Relaxed structures from a DFT study of interstitial H in amorphous In-Ga-Zn oxide (In:Ga:Zn = 2:3:1)

They can include metastable forms and reference structures, such as a clean host or a free molecule. Learned potentials proposed many of the starting structures, and made any amorphous part.

A periodic cell (Ga36HIn24O102Zn12, charge +1), relaxed in r2SCAN:
175
Lattice="12.9819 0 0 0 12.9819 0 0 0 12.9819" pbc="T T T"
In 10.64 0.147 0.013
O 0.389 9.494 0.182
Ga 8.62 4.777 0.336
Ga 2.873 3.2 0.522
O 2.269 12.03 0.609
O 3.614 9.014 0.744
O 7.089 3.822 0.808
O 7.033 10.829 0.883
Ga 0.385 6.07 1.025
O 6.597 7.915 1.021
Ga 8.843 10.597 0.969
In 1.094 0.785 1.086
O 12.816 2.501 1.105
O 1.765 4.611 1.149
O 11.783 7.218 1.139
In 11.442 9.243 1.24
O 10.107 4.216 1.283
Ga 3.242 5.775 1.342
In 6.786 12.893 1.282
O 4.299 4.152 1.369
O 9.321 8.836 1.396
Zn 1.759 9.02 1.535
In 3.925 11.016 1.455
Ga 4.994 8.27 1.804
O 10.384 1.065 1.95
O 2.804 1.857 1.908
O 1.7 7.137 1.884
Ga 5.868 3.915 2.214
Ga 7.993 7.862 2.223
O 4.899 12.664 2.186
Ga 9.929 2.786 2.428
O 8.521 6.091 2.464
O 4.353 6.72 2.492
Ga 12.87 3.455 2.622
O 12.592 5.258 2.596
In 10.673 6.184 2.553
O 9.718 11.167 2.591
Ga 4.189 1.203 2.913
O 5.056 9.756 2.884
O 12.616 9.935 2.914
O 7.957 0.35 3.029
O 2.482 10.319 3.04
O 5.717 2.254 3.088
O 0.808 12.977 3.095
Ga 9.756 12.869 3.211
O 8.392 3.096 3.465
Ga 0.919 11.181 3.471
O 11.283 3.091 3.685
O 6.223 4.972 3.67
Zn 1.546 7.063 3.814
O 7.932 8.731 3.846
Ga 8.063 4.905 3.948
O 10.776 7.97 3.89
O 0.989 2.891 3.995
Zn 9.455 9.889 4.039
Ga 7.168 1.63 4.106
O 2.454 5.441 4.316
Ga 1.518 1.175 4.356
Ga 3.979 9.766 4.377
In 4.443 6.176 4.498
O 3.356 0.996 4.568
O 9.841 5.418 4.606
Ga 12.142 9.091 4.56
O 3.292 8.08 4.77
O 10.575 0.113 4.856
O 6.034 0.213 4.877
O 0.463 7.958 5.135
Ga 11.136 4.194 5.153
Ga 1.351 4.302 5.167
O 0.592 10.949 5.297
O 6.079 7.281 5.388
O 10.894 10.217 5.402
Zn 9.979 7.232 5.495
Ga 7.151 8.8 5.536
O 5.658 10.063 5.514
O 12.678 4.991 5.719
Ga 6.645 11.71 5.745
Zn 12.049 12.101 5.733
O 8.162 10.689 5.774
O 0.837 0.473 5.93
O 7.805 1.918 5.886
O 7.603 4.714 6.026
O 3.143 10.594 5.987
In 4.662 0.898 6.316
In 9.768 1.367 6.281
O 4.681 5.185 6.391
In 2.072 8.528 6.412
H 8.442 4.816 6.511
Ga 1.864 11.918 6.479
O 10.426 3.311 6.612
O 2.09 3.409 6.561
Ga 6.312 6.013 6.647
O 8.502 7.935 6.591
In 9.77 10.794 7.133
Ga 7.137 2.996 7.232
O 1.826 6.426 7.346
O 10.883 7.159 7.25
O 5.784 12.209 7.343
O 3.01 0.336 7.411
O 5.43 2.423 7.522
In 12.714 6.311 7.538
In 4.722 10.225 7.501
O 9.445 12.841 7.636
In 1.354 1.837 7.695
O 12.221 1.563 7.784
In 3.179 4.834 7.768
O 11.736 11.454 7.836
O 3.684 8.44 7.993
O 0.718 8.847 7.993
Ga 11.398 3.19 8.238
Ga 9.399 7.698 8.241
O 6.612 6.321 8.35
O 6.39 9.212 8.295
O 1.451 11.57 8.256
O 8.082 3.667 8.562
O 12.401 4.583 8.716
Ga 0.092 10.424 8.678
O 9.495 9.54 8.845
In 11.053 0.21 8.983
O 2.86 3.263 9.082
In 2.164 7.583 9.211
O 4.1 11.219 9.226
In 5.358 7.654 9.342
Zn 5.679 12.505 9.31
Ga 2.698 12.682 9.277
O 10.338 2.203 9.356
Zn 4.67 2.548 9.369
O 3.729 6.106 9.626
Zn 7.571 9.863 9.578
O 1.496 1.131 9.667
O 9.105 6.626 9.708
O 0.249 6.825 9.707
In 7.453 5.151 9.868
O 4.354 0.746 10.09
O 7.047 11.652 10.358
O 5.666 3.854 10.493
O 12.55 10.276 10.479
Ga 12.834 5.213 10.639
O 10.052 12.215 10.597
Ga 2 2.68 10.734
O 7.842 1.502 10.762
Ga 9.361 2.62 10.805
Ga 3.67 10.384 10.839
O 2.266 8.894 10.91
In 10.252 10.033 10.937
O 2.378 11.795 10.945
O 6.16 6.443 11.021
O 5 9.027 10.98
O 0.417 3.531 11.131
Ga 8.297 12.758 11.097
Ga 4.403 5.199 11.204
Ga 10.119 6.535 11.316
O 11.132 5.013 11.372
In 0.117 8.199 11.441
O 10.998 8.152 11.394
O 8.067 9.338 11.414
O 8.378 4.018 11.511
O 3.325 3.741 11.725
In 6.565 2.719 12.011
Zn 6.406 10.38 12.031
O 10.482 2.031 12.131
Zn 3.649 8.018 12.063
In 0.763 11.284 12.106
In 3.811 0.246 12.166
O 0.576 6.298 12.182
Zn 7.279 7.601 12.155
O 4.649 11.284 12.302
O 2.249 1.64 12.378
Zn 11.973 3.189 12.436
O 3.871 6.284 12.636
O 8.816 6.456 12.629
O 5.639 1.136 12.926
O 12.633 12.806 12.86
O 10.49 10.76 12.969
O 8.554 12.726 12.95

A periodic cell (Ga36HIn24O102Zn12, charge +1), relaxed in HSE06:
175
Lattice="12.9819 0 0 0 12.9819 0 0 0 12.9819" pbc="T T T"
In 10.65 0.154 0.025
O 0.385 9.5 0.172
Ga 8.629 4.756 0.298
Ga 2.878 3.21 0.53
O 2.266 12.026 0.603
O 3.627 9.025 0.749
O 7.088 3.822 0.787
O 7.042 10.843 0.865
Ga 0.388 6.085 1.032
O 6.6 7.922 1.043
Ga 8.848 10.604 0.966
In 1.116 0.78 1.08
O 12.844 2.491 1.106
O 1.778 4.629 1.142
O 11.787 7.24 1.169
In 11.445 9.253 1.239
O 10.085 4.216 1.283
Ga 3.254 5.78 1.335
In 6.784 12.888 1.272
O 4.303 4.157 1.38
O 9.327 8.851 1.413
Zn 1.764 9.022 1.518
In 3.911 11.026 1.46
Ga 4.995 8.282 1.817
O 10.373 1.079 1.942
O 2.808 1.862 1.907
O 1.698 7.146 1.889
Ga 5.879 3.913 2.204
Ga 8.003 7.873 2.235
O 4.894 12.673 2.169
Ga 9.919 2.797 2.429
O 8.545 6.118 2.499
O 4.34 6.735 2.502
Ga 12.867 3.447 2.62
O 12.572 5.243 2.563
In 10.677 6.193 2.559
O 9.695 11.183 2.591
Ga 4.191 1.208 2.907
O 5.032 9.771 2.893
O 12.584 9.963 2.918
O 7.948 0.367 3.004
O 2.465 10.316 3.034
O 0.836 -0.001 3.09
O 5.714 2.26 3.089
Ga 9.744 12.883 3.196
O 8.384 3.102 3.458
Ga 0.911 11.185 3.468
O 11.283 3.093 3.673
O 6.229 4.978 3.652
Zn 1.58 7.08 3.821
Ga 8.065 4.909 3.942
O 10.776 7.952 3.909
O 7.924 8.742 3.853
O 0.989 2.897 3.996
Zn 9.439 9.909 4.045
Ga 7.159 1.627 4.096
O 2.454 5.446 4.343
Ga 1.529 1.183 4.352
Ga 3.965 9.763 4.388
In 4.444 6.171 4.496
Ga 12.129 9.089 4.548
O 3.369 1.012 4.565
O 9.837 5.393 4.628
O 10.56 0.121 4.842
O 3.295 8.079 4.791
O 6.052 0.199 4.889
O 0.481 8.002 5.117
Ga 11.137 4.174 5.153
Ga 1.344 4.302 5.175
O 0.591 10.984 5.292
O 6.077 7.268 5.39
O 10.889 10.216 5.404
Zn 9.984 7.206 5.51
Ga 7.15 8.783 5.54
O 5.654 10.045 5.527
O 12.669 4.991 5.718
Zn 12.03 12.094 5.728
O 8.158 10.676 5.793
Ga 6.637 11.684 5.753
O 0.853 0.496 5.929
O 7.801 1.933 5.867
O 7.576 4.716 6.026
O 3.136 10.593 5.99
In 4.668 0.877 6.308
In 9.734 1.347 6.265
O 4.659 5.191 6.393
In 2.065 8.521 6.422
H 8.405 4.825 6.518
Ga 1.858 11.925 6.479
O 10.472 3.244 6.599
O 2.051 3.428 6.595
O 8.5 7.918 6.598
Ga 6.289 6.01 6.655
In 9.771 10.774 7.134
Ga 7.123 3.003 7.212
O 10.898 7.159 7.263
O 5.773 12.188 7.34
O 3.022 0.329 7.402
O 1.803 6.431 7.362
O 5.435 2.397 7.502
In 4.711 10.21 7.506
In 12.702 6.273 7.562
O 9.451 12.822 7.606
In 1.368 1.82 7.691
In 3.163 4.853 7.769
O 11.723 11.441 7.842
O 12.26 1.538 7.862
O 3.674 8.436 7.992
O 0.746 8.874 8.011
Ga 11.406 3.154 8.245
Ga 9.407 7.693 8.24
O 6.367 9.208 8.319
O 1.431 11.609 8.255
O 6.574 6.311 8.357
O 8.055 3.683 8.541
O 12.367 4.572 8.729
Ga 0.097 10.44 8.686
O 9.489 9.533 8.839
In 11.028 0.194 8.97
O 2.903 3.306 9.094
In 2.157 7.595 9.215
O 4.086 11.211 9.223
O 10.298 2.18 9.322
Zn 5.678 12.483 9.307
Ga 2.707 12.683 9.276
Zn 4.686 2.545 9.355
In 5.348 7.654 9.354
O 3.722 6.128 9.638
Zn 7.573 9.86 9.579
O 1.559 1.163 9.661
O 9.097 6.618 9.697
O 0.258 6.819 9.712
In 7.444 5.15 9.86
O 4.372 0.74 10.089
O 7.051 11.65 10.366
O 5.674 3.849 10.507
O 12.555 10.278 10.484
O 10.042 12.189 10.572
Ga 2.034 2.701 10.732
Ga 12.831 5.222 10.656
O 7.856 1.49 10.784
Ga 9.371 2.603 10.799
Ga 3.66 10.385 10.841
O 2.265 8.889 10.915
In 10.247 10.024 10.942
O 2.369 11.793 10.941
O 6.163 6.441 11.016
O 4.993 9.035 10.981
O 0.448 3.549 11.126
Ga 8.307 12.745 11.104
Ga 4.406 5.203 11.2
Ga 10.114 6.532 11.299
O 11.133 5.02 11.369
O 10.998 8.147 11.365
In 0.11 8.206 11.436
O 8.071 9.337 11.414
O 8.389 4.003 11.49
O 3.34 3.747 11.738
In 6.574 2.71 12.002
Zn 6.398 10.387 12.024
O 10.523 2.007 12.092
Zn 3.654 8.023 12.069
In 0.761 11.288 12.106
In 3.824 0.249 12.152
O 0.553 6.318 12.192
Zn 7.279 7.594 12.168
O 4.633 11.291 12.302
O 2.277 1.642 12.379
Zn 12.022 3.149 12.418
O 3.882 6.287 12.636
O 8.816 6.442 12.617
O 5.659 1.127 12.912
O 12.635 12.797 12.877
O 10.493 10.751 12.966
O 8.579 12.72 12.951

A periodic cell (Ga36HIn24O102Zn12, charge +1), relaxed in r2SCAN:
175
Lattice="12.9819 0 0 0 12.9819 0 0 0 12.9819" pbc="T T T"
In 10.625 0.188 0.01
O 10.518 10.771 0
O 0.353 9.505 0.197
Ga 8.604 4.669 0.266
Ga 2.849 3.165 0.52
O 2.234 12.02 0.621
O 3.612 9.002 0.734
O 7.11 3.718 0.797
Ga 8.843 10.625 0.948
O 7.019 10.822 0.881
Ga 0.434 6.011 1.042
O 11.54 7.105 1.006
O 6.612 7.907 1.018
In 1.075 0.788 1.101
O 12.831 2.541 1.079
O 1.832 4.653 1.142
O 4.358 4.093 1.242
O 10.046 4.219 1.331
Ga 3.35 5.72 1.267
O 9.31 8.842 1.342
In 11.422 9.254 1.3
In 6.761 12.885 1.297
In 3.911 11.008 1.446
Zn 1.754 9.044 1.526
Ga 5.011 8.274 1.793
O 2.779 1.861 1.93
O 1.551 7.209 1.919
O 10.368 1.106 1.956
Ga 5.884 3.857 2.19
Ga 8.008 7.868 2.237
O 4.871 12.648 2.193
Ga 9.829 2.796 2.477
O 12.553 5.233 2.543
O 4.272 6.749 2.457
Ga 12.768 3.414 2.646
O 9.743 11.187 2.566
O 8.463 6.132 2.67
In 10.602 6.079 2.651
Ga 4.164 1.181 2.931
O 5.053 9.75 2.884
O 12.62 9.919 2.931
O 7.954 0.347 3.03
O 2.484 10.327 3.039
O 5.699 2.215 3.068
O 0.784 12.978 3.106
Ga 9.762 12.885 3.204
O 8.308 3.113 3.497
Ga 0.919 11.178 3.478
O 6.118 4.973 3.598
O 11.214 3.104 3.708
Zn 1.557 7.088 3.826
O 10.824 7.923 3.816
O 7.924 8.85 3.796
O 0.929 2.886 3.997
Ga 7.145 1.616 4.116
Ga 7.945 4.901 4.123
Zn 9.388 10.044 4.1
O 2.419 5.439 4.304
Ga 1.498 1.184 4.368
Ga 3.977 9.769 4.374
In 4.428 6.153 4.462
O 3.333 1.009 4.585
Ga 12.125 9.053 4.566
O 9.854 5.392 4.663
O 5.981 0.208 4.85
O 3.297 8.081 4.769
O 10.585 0.102 4.855
Ga 11.092 4.157 5.234
Ga 1.321 4.302 5.161
O 0.465 7.96 5.169
O 6.116 7.241 5.31
O 0.621 10.958 5.304
Zn 9.965 7.221 5.428
O 10.905 10.208 5.392
Ga 7.115 8.779 5.455
O 5.693 10.07 5.519
O 8.229 10.849 5.707
Ga 6.651 11.744 5.739
Zn 12.066 12.096 5.729
O 12.655 4.95 5.779
O 0.832 0.479 5.948
O 7.771 1.852 5.898
O 7.481 4.66 5.977
O 3.173 10.598 5.984
In 4.699 0.965 6.328
In 9.704 1.298 6.296
O 4.614 5.28 6.385
In 2.089 8.535 6.418
O 2.081 3.404 6.542
O 8.545 8.085 6.492
Ga 1.895 11.932 6.467
O 10.439 3.195 6.643
Ga 6.33 5.957 6.589
Ga 7.218 3.168 7.12
In 9.781 10.796 7.128
O 10.947 7.309 7.155
O 5.802 12.232 7.346
O 3.045 0.344 7.404
O 1.809 6.416 7.361
O 5.471 2.523 7.472
In 12.699 6.343 7.538
In 4.752 10.24 7.505
In 1.402 1.827 7.699
In 3.176 4.823 7.741
O 9.469 12.812 7.692
O 11.764 11.457 7.825
O 12.305 1.608 7.905
O 3.711 8.45 7.99
O 0.749 8.847 8.016
Ga 9.431 7.779 8.104
O 1.486 11.573 8.244
Ga 11.375 3.18 8.278
O 6.636 6.338 8.29
O 6.424 9.235 8.297
O 8.021 3.535 8.682
Ga 0.121 10.436 8.665
O 12.023 4.764 8.812
O 9.511 9.541 8.847
In 11.094 0.198 9.005
O 2.861 3.262 9.067
In 2.202 7.571 9.198
O 4.123 11.233 9.232
Zn 4.704 2.554 9.293
In 5.414 7.657 9.326
Zn 5.711 12.527 9.309
Ga 2.731 12.674 9.271
O 10.324 2.15 9.364
O 9.218 6.501 9.435
H 10.042 5.988 9.483
O 3.763 6.11 9.613
Zn 7.593 9.871 9.593
O 1.534 1.109 9.678
O 0.294 6.815 9.728
In 7.435 5.141 9.82
O 4.382 0.769 10.084
O 7.038 11.631 10.381
O 5.606 3.879 10.521
O 12.571 10.291 10.468
O 10.06 12.203 10.614
Ga 9.265 2.58 10.738
Ga 1.955 2.666 10.717
Ga 12.786 5.246 10.675
O 7.778 1.446 10.788
Ga 3.679 10.389 10.838
O 2.306 8.881 10.907
O 2.375 11.785 10.945
O 0.346 3.519 11.032
O 6.333 6.539 10.961
O 5.034 9.055 10.966
In 10.273 10.017 10.968
Ga 8.302 12.72 11.117
Ga 4.299 5.135 11.156
O 11.07 8.153 11.437
In 0.199 8.264 11.402
O 8.134 9.36 11.423
O 8.342 4.008 11.474
O 3.194 3.758 11.71
O 11.188 5.058 11.652
In 6.508 2.692 11.994
Zn 6.4 10.365 12.035
In 3.795 0.239 12.149
O 10.399 2.063 12.12
Zn 3.732 8.027 12.051
In 0.745 11.31 12.119
O 0.548 6.349 12.219
Zn 7.407 7.612 12.162
O 4.634 11.283 12.311
O 2.23 1.627 12.386
Zn 11.914 3.213 12.431
Ga 10.616 6.649 12.375
O 3.946 6.275 12.576
O 8.849 6.426 12.81
O 12.618 12.852 12.84
O 5.601 1.12 12.94
O 8.556 12.691 12.974

A periodic cell (Ga36HIn24O102Zn12, charge +1), relaxed in HSE06:
175
Lattice="12.9819 0 0 0 12.9819 0 0 0 12.9819" pbc="T T T"
In 10.636 0.192 0.028
O 10.529 10.766 0.011
Ga 8.627 4.663 0.237
O 0.342 9.525 0.182
Ga 2.835 3.157 0.53
O 2.222 12.005 0.622
O 3.614 9.002 0.74
O 7.149 3.693 0.782
Ga 8.851 10.634 0.949
O 7.028 10.839 0.866
O 11.511 7.125 1.015
O 6.611 7.912 1.04
In 1.093 0.774 1.097
O 12.892 2.549 1.077
Ga 0.485 6.028 1.072
O 4.427 4.021 1.184
O 1.922 4.719 1.159
Ga 3.507 5.656 1.2
O 10.037 4.218 1.333
In 11.43 9.251 1.306
In 6.761 12.881 1.286
O 9.312 8.862 1.362
In 3.898 11.015 1.449
Zn 1.752 9.072 1.515
Ga 5.009 8.285 1.805
O 2.772 1.869 1.94
O 10.366 1.122 1.956
O 1.372 7.321 2.011
Ga 5.935 3.816 2.181
Ga 8.017 7.879 2.247
O 4.864 12.659 2.167
O 4.229 6.76 2.441
Ga 9.808 2.807 2.477
O 12.538 5.2 2.496
In 10.611 6.08 2.648
O 9.712 11.207 2.575
Ga 12.748 3.392 2.654
O 8.48 6.154 2.692
Ga 4.16 1.179 2.929
O 5.024 9.756 2.895
O 12.576 9.96 2.947
O 7.949 0.369 3.003
O 2.474 10.346 3.044
O 0.796 0.002 3.102
O 5.691 2.209 3.089
Ga 9.754 12.901 3.199
O 8.279 3.122 3.476
Ga 0.905 11.185 3.48
O 6.107 4.984 3.551
O 11.198 3.1 3.706
O 10.837 7.897 3.83
O 7.917 8.853 3.808
Zn 1.536 7.091 3.869
O 0.915 2.884 4.008
Ga 7.138 1.601 4.116
Ga 7.931 4.909 4.107
Zn 9.356 10.082 4.122
O 2.394 5.441 4.341
Ga 1.5 1.185 4.365
In 4.399 6.138 4.442
Ga 3.948 9.764 4.38
O 3.335 1.013 4.581
Ga 12.108 9.053 4.565
O 9.845 5.372 4.663
O 10.577 0.113 4.847
O 3.289 8.078 4.788
O 5.992 0.186 4.86
Ga 11.082 4.148 5.236
Ga 1.298 4.294 5.176
O 0.458 8.004 5.206
O 6.088 7.205 5.294
O 0.627 10.991 5.304
Zn 9.965 7.201 5.429
Ga 7.095 8.729 5.446
O 10.897 10.209 5.403
O 5.704 10.04 5.538
O 8.25 10.889 5.717
Ga 6.646 11.714 5.747
Zn 12.053 12.088 5.729
O 12.635 4.957 5.776
O 0.841 0.494 5.95
O 7.783 1.856 5.877
O 7.442 4.646 5.947
O 3.175 10.594 5.991
In 4.7 0.933 6.318
In 9.694 1.289 6.288
O 4.572 5.246 6.353
In 2.085 8.533 6.437
O 8.528 8.062 6.485
Ga 1.893 11.933 6.469
O 10.472 3.156 6.639
O 2.022 3.419 6.587
Ga 6.281 5.922 6.573
Ga 7.201 3.159 7.097
In 9.787 10.803 7.134
O 10.957 7.313 7.152
O 5.79 12.203 7.342
O 3.049 0.337 7.394
O 5.474 2.483 7.445
O 1.785 6.422 7.384
In 4.751 10.216 7.513
In 12.685 6.325 7.553
In 1.395 1.801 7.689
In 3.151 4.838 7.734
O 9.477 12.816 7.682
O 11.756 11.46 7.838
O 12.318 1.599 7.965
O 3.704 8.444 7.993
O 0.777 8.874 8.047
Ga 9.44 7.792 8.085
O 1.469 11.606 8.245
Ga 11.379 3.169 8.29
O 6.552 6.285 8.274
O 6.414 9.227 8.327
O 7.98 3.539 8.658
Ga 0.123 10.453 8.676
O 12.002 4.765 8.818
O 9.51 9.544 8.831
In 11.073 0.199 9.004
O 2.909 3.31 9.089
In 2.196 7.584 9.206
O 4.11 11.22 9.229
Zn 4.721 2.547 9.27
In 5.423 7.652 9.339
Zn 5.71 12.502 9.302
Ga 2.74 12.672 9.268
O 10.303 2.15 9.356
H 10.037 5.975 9.409
O 9.216 6.487 9.378
O 3.754 6.13 9.616
Zn 7.607 9.875 9.599
O 1.582 1.136 9.663
O 0.302 6.812 9.746
In 7.439 5.145 9.795
O 4.397 0.759 10.076
O 7.044 11.638 10.389
O 5.598 3.874 10.544
O 12.575 10.297 10.475
O 10.059 12.189 10.6
Ga 1.964 2.678 10.707
Ga 12.786 5.254 10.689
O 7.803 1.444 10.816
Ga 9.287 2.57 10.761
Ga 3.67 10.387 10.841
O 6.425 6.59 10.915
O 2.31 8.87 10.921
O 2.37 11.787 10.943
O 0.355 3.528 11.019
O 5.032 9.065 10.97
In 10.284 10.017 10.985
Ga 4.254 5.097 11.112
Ga 8.315 12.713 11.126
O 11.077 8.152 11.424
In 0.199 8.264 11.414
O 8.163 9.387 11.432
O 8.356 4.006 11.453
O 3.142 3.779 11.727
O 11.204 5.062 11.672
In 6.524 2.692 11.99
Zn 6.394 10.379 12.029
In 3.819 0.242 12.129
O 10.438 2.049 12.114
Zn 3.746 8.025 12.056
In 0.741 11.319 12.116
O 0.547 6.363 12.246
Zn 7.445 7.628 12.171
O 4.616 11.288 12.316
O 2.264 1.618 12.387
Zn 11.946 3.207 12.433
Ga 10.633 6.655 12.385
O 4.047 6.265 12.533
O 8.866 6.421 12.812
O 12.622 12.854 12.848
O 5.628 1.107 12.917
O 8.58 12.686 12.977

A periodic cell (Ga36HIn24O102Zn12, charge -1), relaxed in r2SCAN:
175
Lattice="12.9819 0 0 0 12.9819 0 0 0 12.9819" pbc="T T T"
O 5.772 1.179 0.009
O 10.489 10.774 0.006
O 8.542 12.712 0.028
In 10.623 0.171 0.081
O 0.321 9.45 0.142
Ga 8.627 4.82 0.445
Ga 2.904 3.236 0.539
O 3.608 9.064 0.73
O 1.964 11.767 0.755
O 7.136 3.819 0.915
Ga 8.791 10.623 0.931
O 6.959 10.859 0.891
In 1.171 0.733 1.005
Ga 0.393 6.048 1.05
O 6.558 7.929 1.01
O 12.941 2.47 1.11
O 1.821 4.655 1.169
O 11.77 7.172 1.179
In 11.376 9.185 1.193
Ga 3.288 5.818 1.347
O 4.34 4.189 1.377
O 10.091 4.264 1.419
O 9.258 8.859 1.373
In 3.838 11.077 1.433
In 6.787 12.905 1.4
Zn 1.719 9.063 1.489
Ga 4.972 8.315 1.816
O 2.84 1.847 1.851
O 1.695 7.175 1.867
O 10.35 1.072 2.019
Ga 7.964 7.853 2.212
O 4.849 12.683 2.197
Ga 5.88 3.931 2.279
Ga 9.869 2.793 2.5
O 8.457 6.101 2.526
Ga 12.834 3.413 2.638
O 12.62 5.221 2.608
In 10.662 6.146 2.597
O 4.321 6.779 2.554
O 9.606 11.185 2.578
O 5.013 9.805 2.894
O 12.565 9.954 2.852
O 0.777 0.019 3.047
Ga 4.185 1.23 2.953
O 7.922 0.431 3.123
O 2.451 10.299 3.068
O 5.703 2.282 3.159
Ga 9.694 12.859 3.251
Ga 0.879 11.197 3.386
O 8.364 3.147 3.572
O 11.278 3.06 3.721
O 6.173 5.005 3.719
Zn 1.597 7.061 3.793
O 7.82 8.736 3.827
O 10.707 7.979 3.863
O 0.993 2.909 4.01
Ga 8.03 4.974 4.103
Zn 9.308 9.967 4.077
Ga 1.446 1.168 4.337
Ga 7.164 1.715 4.266
O 2.447 5.448 4.424
Ga 3.915 9.775 4.368
O 9.924 5.473 4.55
Ga 12.09 9.071 4.471
O 3.277 0.972 4.554
In 4.48 6.182 4.586
O 10.639 0.079 4.811
O 3.298 8.073 4.807
O 5.974 0.303 4.908
O 0.449 7.983 5.058
Ga 11.067 4.18 5.182
Ga 1.285 4.317 5.213
O 0.579 10.961 5.231
O 10.873 10.175 5.385
Zn 9.964 7.261 5.524
Ga 7.027 8.678 5.5
O 5.695 10.066 5.542
O 8.28 11.085 5.537
O 6.075 7.149 5.615
Ga 6.631 11.772 5.706
Zn 11.939 11.925 5.739
O 12.606 4.983 5.762
O 0.722 0.472 5.896
O 7.791 4.918 5.991
O 3.113 10.577 5.974
O 7.868 1.965 6.062
In 4.567 0.968 6.339
In 9.84 1.203 6.304
In 2.014 8.49 6.407
Ga 1.799 11.902 6.413
O 4.585 5.23 6.503
O 8.611 8.436 6.523
O 10.209 3.3 6.559
O 1.898 3.397 6.675
Ga 6.342 5.703 6.861
In 9.6 10.611 7.111
H 5.001 2.395 7.233
Ga 8.094 3.501 7.18
O 2.897 0.237 7.336
O 10.64 7.005 7.331
O 5.743 12.225 7.309
O 1.714 6.415 7.386
In 4.664 10.297 7.5
O 11.812 1.52 7.584
In 0.968 1.79 7.585
In 12.554 6.244 7.617
O 9.326 12.73 7.696
In 3.061 4.833 7.796
O 11.597 11.347 7.823
O 3.634 8.498 8.002
O 0.634 8.793 7.981
O 6.519 4.002 8.158
Ga 9.04 7.59 8.25
O 1.291 11.533 8.191
O 7.102 6.683 8.259
Ga 10.956 3.261 8.4
O 6.325 9.367 8.367
Ga 12.947 10.353 8.646
O 12.291 4.467 8.726
O 9.083 3.724 8.803
O 9.372 9.475 8.923
In 10.931 0.107 8.999
Zn 5.092 2.862 9.166
O 3.173 3.357 9.173
In 2.141 7.586 9.212
O 4.03 11.373 9.225
Ga 2.503 12.638 9.16
Zn 5.711 12.596 9.227
In 5.426 7.712 9.305
O 1.511 1.236 9.515
O 3.787 6.202 9.646
O 0.221 6.764 9.721
Zn 7.537 9.973 9.651
O 10.816 2.041 9.83
In 7.527 5.134 9.824
O 9.114 6.642 9.858
O 4.736 1.063 10.017
O 6.97 11.734 10.432
O 12.48 10.233 10.457
O 9.977 12.151 10.645
Ga 2.148 2.731 10.661
O 5.76 3.982 10.722
Ga 12.802 5.144 10.656
O 7.967 1.57 10.788
Ga 3.587 10.483 10.824
Ga 9.493 2.707 10.903
O 6.22 6.561 10.926
O 2.225 8.918 10.899
O 2.27 11.872 10.906
O 4.951 9.159 10.965
In 10.195 9.988 10.957
O 0.513 3.498 11.12
Ga 4.427 5.25 11.232
Ga 8.276 12.798 11.151
O 11.117 4.965 11.391
Ga 10.13 6.507 11.405
In 0.094 8.15 11.446
O 10.982 8.148 11.537
O 8.03 9.414 11.493
O 8.421 4.074 11.595
O 3.303 3.83 11.775
In 4.095 0.452 11.928
Zn 3.666 8.082 12.035
In 6.701 2.76 12.086
Zn 7.318 7.63 12.15
Zn 6.307 10.432 12.054
In 0.658 11.267 12.078
O 0.553 6.255 12.196
O 2.389 1.585 12.281
O 4.535 11.421 12.294
O 10.398 2.146 12.434
Zn 12.114 2.961 12.367
O 3.942 6.363 12.656
O 8.831 6.495 12.736
O 12.615 12.934 12.694
